Relaxed structures: amorphous As40Te60

A learned potential made each cell by melting and quenching, and DFT then relaxed it at 0 K.

A cell of the glass, with its volume free (As40Te60), relaxed in r2SCAN+rVV10:
100
Lattice="14.8017 0 0 0 14.8017 0 0 0 14.8017" pbc="T T T"
As 4.336 7.141 0.216
As 7.492 9.462 0.673
Te 2.333 10.707 0.729
As 10.73 2.502 0.753
As 0.916 7.889 0.847
Te 14.542 2.05 0.947
Te 10.053 9.34 1.012
Te 13.215 11.32 1.232
As 11.492 14.576 1.602
Te 9.884 5.06 1.756
Te 7.648 0.76 1.936
Te 2.284 2.373 1.891
As 0.185 13.172 1.887
Te 3.626 14.477 2.06
As 12.483 5.303 2.158
Te 2.879 6.808 2.385
As 4.268 9.928 2.403
Te 5.639 12.228 2.507
Te 5.779 4.934 2.662
As 11.284 12.314 2.656
As 13.634 0.32 2.763
Te 12.852 7.765 2.928
As 7.59 6.764 2.978
Te 9.929 0.821 3.492
Te 10.29 8.941 3.8
Te 12.458 3.748 4.323
Te 0.475 12.449 4.399
As 9.226 5.556 4.453
Te 7.78 10.508 4.52
Te 0.308 4.478 4.614
Te 6.112 8.313 4.573
As 1.558 1.298 4.743
Te 3.208 10.555 4.727
As 3.396 14.398 4.685
Te 7.663 3.529 5.044
Te 12.519 12.911 4.951
As 5.07 1.384 5.161
As 3.222 3.122 5.264
Te 1.549 8.386 5.294
As 14.068 9.743 5.527
Te 12.728 7.593 6.454
Te 9.598 2.033 6.567
As 9.769 12.53 6.551
Te 7.635 14.184 6.776
Te 5.772 12.105 7.088
Te 0.915 0.391 7.208
As 13.781 2.139 7.176
Te 0.154 4.53 7.463
As 5.169 1.199 7.652
Te 4.905 6.149 7.659
Te 8.918 6.618 7.739
Te 6.011 8.735 7.829
Te 14.551 11.168 7.759
Te 3.196 3.03 7.902
Te 11.407 14.087 8.005
As 11.118 5.073 8.061
As 7.112 4.722 8.259
As 1.982 9.878 8.349
Te 9.575 10.567 8.299
Te 3.865 13.794 8.33
Te 0.86 7.567 9.049
As 13.089 8.289 8.979
Te 9.752 3.091 9.204
Te 13.041 1.761 9.686
As 11.335 11.674 9.981
As 11.996 6.283 10.091
As 9.735 13.555 10.115
As 0.275 0.235 10.371
Te 5.75 9.013 10.623
Te 14.159 4.833 10.754
Te 2.591 10.697 10.799
Te 6.737 5.177 10.891
As 6.219 11.591 10.91
Te 7.099 0.868 11.157
Te 2.068 1.964 11.282
Te 3.231 5.783 11.503
As 5.474 2.919 11.578
Te 0.14 11.806 11.557
As 10.715 0.386 11.73
As 0.753 6.871 11.957
Te 9.409 4.334 12.145
As 8.372 11.909 12.111
Te 10.46 10.282 12.195
Te 9.64 7.281 12.256
Te 3.325 14.505 12.471
As 14.361 0.5 12.762
Te 13.431 8.991 12.785
Te 12.311 13.599 13.089
As 8.692 0.102 13.175
Te 11.866 3.342 13.399
Te 5.168 11.705 13.384
As 1.106 13.454 13.452
Te 12.309 6.587 13.723
Te 7.212 7.446 13.834
As 2.552 8.589 13.941
As 3.366 5.071 14.022
Te 5.674 3.639 14.136
Te 0.203 5.602 14.392
As 7.57 11.761 14.464
As 8.47 2.158 14.619

A cell of the glass, with its volume free (As40Te60), relaxed in r2SCAN+rVV10:
100
Lattice="14.8784 0 0 0 14.8784 0 0 0 14.8784" pbc="T T T"
As 10.36 13.96 0.04
As 7.126 6.746 0.395
As 9.545 3.437 0.464
Te 14.854 8.956 0.708
As 9.563 7.004 0.936
As 13.151 6.98 0.984
Te 14.563 13.695 1.07
Te 13.818 3 1.353
Te 9.879 9.431 1.844
Te 6.746 13.42 1.831
Te 12.576 11.86 1.866
Te 6.202 5.172 2.242
Te 14.646 5.34 2.496
Te 3.25 2.469 2.566
As 8.422 3.877 2.675
Te 11.53 2.186 2.805
As 6.953 0.918 3
As 9.963 5.814 3.035
Te 5.87 9.659 3
As 5.124 12.124 3.485
Te 1.311 12.528 3.578
As 3.228 0.279 3.952
As 8.358 9.597 4.027
As 13.592 0.007 4.207
As 11.995 12.967 4.188
As 2.606 4.297 4.371
As 14.748 10.474 4.373
Te 8.962 0.538 4.728
Te 2.197 8.092 4.678
Te 12.795 7.39 4.834
Te 8.533 7.128 4.851
As 8.532 12.799 4.952
As 12.264 3.292 5.094
Te 5.507 0.724 5.175
Te 0.666 2.917 5.379
Te 4.612 7.116 5.569
As 6.156 12.661 5.735
Te 11.405 9.54 5.943
As 13.14 11.575 5.916
As 0.296 13.971 5.912
As 12.118 0.957 5.994
As 2.075 0.825 6.094
As 1.744 10.295 6.075
Te 10.121 4.239 6.332
Te 6.258 3.971 6.603
As 3.751 4.801 6.601
Te 6.614 10.154 6.676
Te 14.68 7.005 6.88
As 9.486 11.965 7.146
Te 13.862 0.582 7.951
As 0.15 9.846 7.968
As 9.992 2.276 8.092
Te 7.628 5.962 8.118
Te 10.827 13.856 8.352
Te 7.475 1.451 8.579
Te 4.009 9.636 8.554
As 7.488 11.767 8.621
Te 13.748 3.638 8.723
Te 4.53 14.074 8.712
Te 1.007 12.325 8.803
Te 2.707 2.774 8.973
Te 13.168 6.43 9.147
Te 10.102 8.079 9.227
Te 1.668 8.479 9.608
Te 11.964 11.512 9.7
As 10.401 4.016 9.78
As 3.407 11.898 9.856
Te 8.209 9.871 10.298
As 8.085 4.663 10.379
Te 8.552 14.378 10.45
As 3.592 0.969 10.539
Te 3.76 5.645 10.584
Te 13.716 2.97 11.365
Te 0.883 14.183 11.466
Te 5.721 2.309 11.621
Te 9.324 6.686 11.608
Te 12.877 9.495 11.648
As 12.348 13.251 11.675
Te 10.987 2.439 11.8
As 2.076 4.442 12.286
Te 5.128 7.303 12.343
Te 6.274 14.06 12.279
Te 6.05 11.282 12.391
As 0.94 11.721 12.435
As 0.783 6.597 12.646
As 10.091 12.807 12.618
As 13.424 11.547 13.167
Te 10.197 10.233 13.33
Te 3.296 9.122 13.431
Te 13.329 5.753 13.559
Te 1.25 0.957 13.749
Te 7.848 4.74 13.735
As 5.142 2.394 14.188
Te 12.539 0.372 14.31
Te 3.472 4.407 14.504
Te 7.621 10.46 14.55
Te 3.733 0.157 14.624
Te 8.484 1.069 14.596
As 1.861 7.325 14.763
Te 1.867 11.871 14.855

A cell of the glass, with its volume free (As40Te60), relaxed in r2SCAN+rVV10:
100
Lattice="14.892 0 0 0 14.892 0 0 0 14.892" pbc="T T T"
Te 8.286 6.32 0.02
Te 9.088 14.649 0.127
Te 12.685 1.536 0.253
As 2.122 11.399 0.403
Te 3.581 13.588 0.639
Te 8.056 3.637 0.93
Te 2.588 5.261 1.025
Te 13.301 10.227 1.329
Te 8.576 11.113 1.513
Te 6.742 0.595 1.599
As 4.975 6.149 1.581
Te 0.165 0.267 1.798
As 5.582 3.756 1.831
As 6.752 9.26 1.8
As 10.751 0.872 2.009
Te 12.334 7.75 2.203
Te 11.546 13.318 2.416
Te 1.165 2.641 3.203
Te 0.051 11.482 3.22
Te 0.627 6.631 3.412
Te 5.206 10.693 3.427
Te 2.931 8.942 3.475
Te 9.837 7.826 3.59
As 10.149 10.436 3.576
Te 11.871 4.364 3.703
Te 7.397 13.814 3.724
As 13.758 13.833 3.697
As 12.484 1.856 4.209
As 4.293 1.395 4.407
Te 5.876 3.723 4.435
Te 2.31 14.039 4.805
Te 2.198 4.959 5.032
As 9.716 4.667 5.132
As 14.744 1.878 5.388
Te 8.89 2.205 5.41
Te 14.562 8.296 5.435
As 5.952 0.005 5.644
Te 8.689 11.219 5.622
Te 7.165 7.573 5.665
As 4.375 12.962 5.942
As 2.268 8.567 6.076
As 11.19 1.152 6.165
Te 14.788 4.217 6.584
As 1.937 10.99 6.641
Te 3.17 1.7 6.76
Te 5.414 9.316 7.065
Te 10.436 9.738 7.189
As 10.766 4.948 7.362
As 12.21 2.972 7.458
As 8.979 7.522 7.531
Te 14.339 11.015 7.51
Te 5.199 3.484 7.685
As 4.137 13.465 8.377
Te 8.543 4.043 8.49
Te 13.012 7.455 8.523
Te 14.322 14.76 8.46
As 5.498 7.126 8.565
Te 8.059 14.873 8.626
Te 6.599 12.527 8.722
Te 3.206 11.009 8.966
Te 2.123 5.793 9.195
As 14.864 9.189 9.367
Te 11.986 13.203 9.362
As 7.617 7.95 9.58
Te 11.736 2.582 9.982
As 14.323 1.946 10.05
As 2.53 3.37 10.169
Te 9.484 11.419 10.232
As 5 3.344 10.28
Te 3.872 7.431 10.619
Te 8.404 5.68 10.726
Te 10.849 8.944 10.877
As 5.208 0.983 11.084
Te 12.289 6.322 11.124
Te 8.732 0.172 11.278
As 11.386 14.736 11.391
Te 2.602 0.201 11.458
Te 13.858 10.226 11.577
As 14.827 6.742 11.776
As 0.927 11.995 11.898
As 4.611 11.88 12.205
As 14.808 4.276 12.312
Te 14.503 0.768 12.39
Te 6.289 9.844 12.403
As 2.377 4.059 12.533
As 9.065 11.707 12.801
As 2.625 10.572 12.986
Te 11.335 13.008 13.434
Te 5.237 1.978 13.477
Te 10.677 2.931 13.549
As 2.524 1.772 13.561
Te 10.028 9.331 13.555
Te 5.733 6.345 13.932
As 14.437 7.375 14.14
Te 11.7 5.409 14.217
Te 14.825 12.549 14.313
Te 2.163 7.675 14.43
As 5.628 12.488 14.397
As 14.258 4.889 14.66
As 5.255 10.038 14.844

A cell of the glass, with its volume free (As40Te60), relaxed in r2SCAN+rVV10:
100
Lattice="14.9862 0 0 0 14.9862 0 0 0 14.9862" pbc="T T T"
Te 9.817 4.275 0.012
As 10.796 7.532 0.527
As 12.748 1.848 0.63
Te 1.904 13.078 0.778
As 4.866 10.585 1.028
Te 1.537 8.925 1.401
Te 8.351 12.071 1.521
Te 1.647 2.891 1.601
As 7.519 5.796 1.682
Te 8.676 8.112 2.01
Te 4.973 6.635 2.134
Te 1.57 5.637 2.221
As 13.553 11.443 2.21
As 2.783 11.093 2.263
Te 6.202 13.657 2.267
As 14.137 2.669 2.566
Te 13.637 5.223 2.659
As 10.451 13.256 2.728
Te 11.088 3.473 3.337
Te 14.409 9.238 3.263
Te 5.519 9.344 3.341
As 11.38 11.006 3.327
Te 14.86 13.388 3.603
Te 3.356 0.286 4.144
Te 7.696 4.5 4.081
Te 5.772 11.896 4.754
Te 5.507 6.104 4.96
Te 9.403 13.991 4.955
As 1.413 11.829 5.075
Te 12.162 1.765 5.314
Te 10.144 5.818 5.29
Te 3.002 8.093 5.452
Te 5.125 1.952 5.634
As 3.525 13.13 5.63
As 14.683 3.058 5.772
Te 13.065 6.608 5.928
Te 12.126 11.208 5.855
Te 2.514 4.306 6.25
As 9.624 11.732 6.359
As 0.861 1.089 6.872
As 8.608 1.778 6.878
Te 8.937 7.843 6.863
As 14.005 14.415 7.055
As 1.552 6.596 7.181
As 4.636 9.202 7.216
As 0.321 12.29 7.293
Te 7.134 3.884 7.51
Te 6.699 13.816 7.46
Te 11.013 2.447 7.763
As 12.152 8.025 7.919
As 4.182 1.371 8.043
Te 14.175 4.126 8.109
As 5.309 7.122 8.348
Te 2.343 13.318 8.58
As 2.847 3.404 8.701
Te 9.892 12.97 8.683
As 2.73 9.384 8.812
As 7.815 0.682 8.992
As 0.704 2.171 9.091
As 2.956 6.944 9.224
Te 14.373 8.617 9.184
As 5.628 11.997 9.17
As 6 2.391 9.369
Te 8.829 6.774 9.422
Te 7.696 10.366 9.425
Te 11.517 5.868 9.535
Te 12.398 12.192 9.544
As 13.494 14.593 9.455
As 6.198 8.347 10.377
Te 0.604 13.568 10.774
Te 4.073 9.862 10.993
Te 5.591 13.93 10.959
Te 9.605 3.188 11.082
As 14.925 5.702 11.289
As 12.779 8.943 11.261
Te 6.493 5.395 11.909
As 12.627 6.554 11.878
Te 12.104 2.511 11.982
Te 1.404 7.814 11.983
Te 2.747 1.15 12.101
Te 9.213 14.06 12.137
Te 9.6 10.022 12.32
As 0.265 2.09 12.502
Te 8.028 1.477 12.751
Te 3.8 5.212 12.753
Te 14.382 9.208 13.345
Te 2.862 12.177 13.347
As 5.479 12.647 13.275
Te 7.083 9.452 13.425
As 9.741 6.486 13.519
Te 13.576 13.749 13.509
Te 0.607 4.453 13.584
Te 4.237 2.698 13.829
As 7.307 6.841 13.941
As 12.391 3.922 14.268
Te 10.914 13.753 14.264
As 14.79 0.87 14.617
Te 5.811 14.879 14.62
Te 4.241 8.418 14.654
Te 11.104 10.07 14.699

A cell of the glass, with its volume free (As40Te60), relaxed in r2SCAN+rVV10:
100
Lattice="14.9019 0 0 0 14.9019 0 0 0 14.9019" pbc="T T T"
Te 12.951 8.209 0.037
Te 14.177 0.514 0.217
As 3.227 8.462 0.3
Te 10.35 14.061 0.308
Te 3.078 1.718 0.715
Te 1.97 10.707 0.852
As 7.458 6.248 1.248
Te 14.554 4.599 1.293
As 7.67 8.729 1.297
Te 6.868 3.029 2.019
Te 10.919 3.326 2.149
Te 5.872 12.092 2.158
Te 6.697 14.768 2.217
Te 13.919 12.765 2.363
As 12.782 0.257 2.462
Te 3.021 3.77 2.656
Te 2.664 14.739 2.746
Te 2.637 7.424 3.163
As 8.828 6.129 3.3
As 6.107 8.868 3.252
As 1.439 9.715 3.262
Te 13.43 5.902 3.44
Te 9.776 12.162 3.502
As 8.826 3.658 3.705
As 9.667 9.527 3.728
As 4.852 0.48 4.028
Te 14.621 1.36 4.05
As 5.121 2.997 3.99
Te 6.342 6.396 4.15
As 3.256 11.002 4.352
As 7.285 12.111 4.427
Te 13.417 9.338 4.472
Te 13.852 12.053 5.048
As 7.565 9.693 5.05
Te 0.773 5.844 5.216
As 12.947 2.91 5.405
As 10.779 0.059 5.655
Te 2.148 13.003 5.691
Te 11.064 8.874 5.84
Te 8.268 0.83 5.939
As 1.935 2.72 6.239
As 3.472 9.326 6.18
Te 10.473 4.984 6.317
Te 4.827 13.374 6.338
Te 3.357 4.89 6.719
As 7.981 4.525 6.842
As 14.717 3.837 6.892
As 10.738 12.767 6.938
As 11.884 1.587 7.258
Te 1.05 9.647 7.261
Te 5.091 10.804 7.644
As 13.683 14.89 7.785
Te 8.3 12.819 7.857
Te 5.539 7.474 8.037
As 8.331 2.374 8.088
Te 13.679 7.129 8.157
Te 2.212 1.206 8.379
Te 5.807 1.718 8.502
Te 7.817 6.229 8.872
Te 12.943 9.704 8.966
Te 8.973 10.397 9.191
Te 12.037 13.419 9.236
Te 11.724 5.492 9.26
As 14.734 1.693 9.358
Te 3.039 6.416 9.404
As 2.125 9.776 9.622
Te 2.699 12.344 9.746
As 5.453 3.77 10.122
As 0.239 13.023 10.413
Te 9.749 0.077 10.712
Te 1.12 4.731 10.713
As 14.826 9.315 10.832
As 7.813 3.716 10.89
Te 11.175 2.424 10.965
Te 6.892 10.243 10.975
Te 0.712 0.391 11.641
As 4.337 7.08 11.745
Te 12.723 5.475 11.999
As 4.597 2.498 12.061
Te 10.6 11.25 12.223
Te 7.647 1.4 12.299
Te 4.704 12.736 12.337
As 12.239 8.002 12.397
Te 14.591 11.399 12.383
As 7.11 5.49 12.457
Te 2.757 9.013 12.602
As 2.397 3.681 12.654
Te 9.63 8.118 12.725
As 8.135 10.966 13.231
As 11.721 2.334 13.517
As 12.156 14.803 13.467
As 3.612 5.622 13.609
Te 7.126 13.389 13.711
As 5.551 4.05 13.791
Te 2.727 13.828 13.84
Te 9.252 5.571 14.038
Te 5.773 9.186 14.428
Te 0.407 6.811 14.68
Te 9.348 2.258 14.818
Te 11.543 11.506 14.845

A cell of the glass, with its volume free (As40Te60), relaxed in r2SCAN+rVV10:
100
Lattice="14.8118 0 0 0 14.8118 0 0 0 14.8118" pbc="T T T"
As 0.533 12.656 0.279
As 8.889 11.591 0.493
Te 4.791 12.853 0.597
Te 5.499 8.237 0.797
Te 2.649 7.901 1.032
As 10.592 13.299 1.102
Te 14.245 7.341 1.453
Te 14.048 14.593 1.48
Te 9.048 5.81 1.572
Te 11.097 2.162 1.867
Te 5.243 1.388 2.118
Te 1.489 1.122 2.194
As 11.361 4.776 2.437
Te 8.691 14.639 2.428
As 6.813 3.384 2.63
Te 1.021 5.58 2.846
As 2.569 9.766 2.905
Te 14.784 10.119 2.871
Te 6.239 12.119 3.191
Te 6.134 9.357 3.306
As 11.471 12.423 3.293
Te 11.299 8.747 3.396
Te 2.748 13.648 3.369
Te 5.1 5.252 3.607
As 9.692 10.751 3.797
As 9.3 7.1 3.911
Te 13.953 3.939 4.234
Te 11.881 1.295 4.567
Te 0.635 12.362 4.551
As 10.141 14.098 4.587
As 10.389 4.994 4.711
Te 3.247 3.653 4.926
As 2.899 8.28 4.873
As 7.374 2.672 4.963
Te 5.082 1.464 5.423
As 12.582 5.75 5.593
As 6.942 5.016 5.728
As 0.574 7.824 5.666
Te 6.838 13.582 6.184
As 2.946 10.212 6.444
Te 9.846 11.193 6.454
As 0.38 0.004 6.574
As 13.411 10.617 6.663
Te 6.331 8.769 7.059
Te 9.934 8.531 7.174
Te 4.211 13.118 7.301
Te 12.584 14.623 7.292
As 0.741 9.609 7.438
Te 1.471 6.105 7.526
Te 1.304 2.195 7.601
Te 5.299 4.776 7.652
Te 12.631 4.25 7.751
As 12.483 8.538 7.89
As 3.953 8.717 8.206
Te 9.187 2.785 8.278
As 7.9 14.734 8.339
As 13.296 12.336 8.481
Te 0.983 13.155 8.548
Te 10.287 5.354 8.787
As 7.066 10.528 8.999
Te 4.231 0.349 9.185
As 0.073 7.478 9.286
Te 6.806 6.623 9.41
Te 9.735 13.209 9.461
As 7.009 2.771 9.78
Te 4.459 10.838 9.835
Te 14.372 1.764 10.085
As 6.403 13.994 10.164
Te 12.055 9.475 10.338
Te 2.832 4.351 10.378
As 1.965 8.071 10.752
As 14.334 10.724 10.838
Te 13.899 5.515 10.898
Te 7.904 9.048 10.892
As 1.888 2.048 11.32
Te 7.241 4.667 11.513
As 7.288 1.021 11.579
Te 9.767 0.152 11.759
As 2.308 12.412 11.841
As 1.768 6.006 12.135
Te 10.167 6.57 12.238
As 13.177 12.451 12.194
Te 4.854 9.667 12.434
As 0.629 9.191 12.516
As 11.496 3.555 12.655
As 12.732 7.068 12.719
Te 13.208 1.508 12.799
As 0.456 13.686 12.841
Te 3.845 14.217 13.003
Te 10.081 10.767 13.126
Te 4.404 6.425 13.159
As 2.53 10.563 13.455
Te 0.869 2.948 13.582
Te 9.549 2.58 14.055
Te 7.253 13.251 14.064
Te 5.531 2.204 14.22
Te 12.849 5.049 14.447
Te 9.833 8.187 14.467
Te 13.035 11.327 14.571
Te 3.573 4.153 14.654
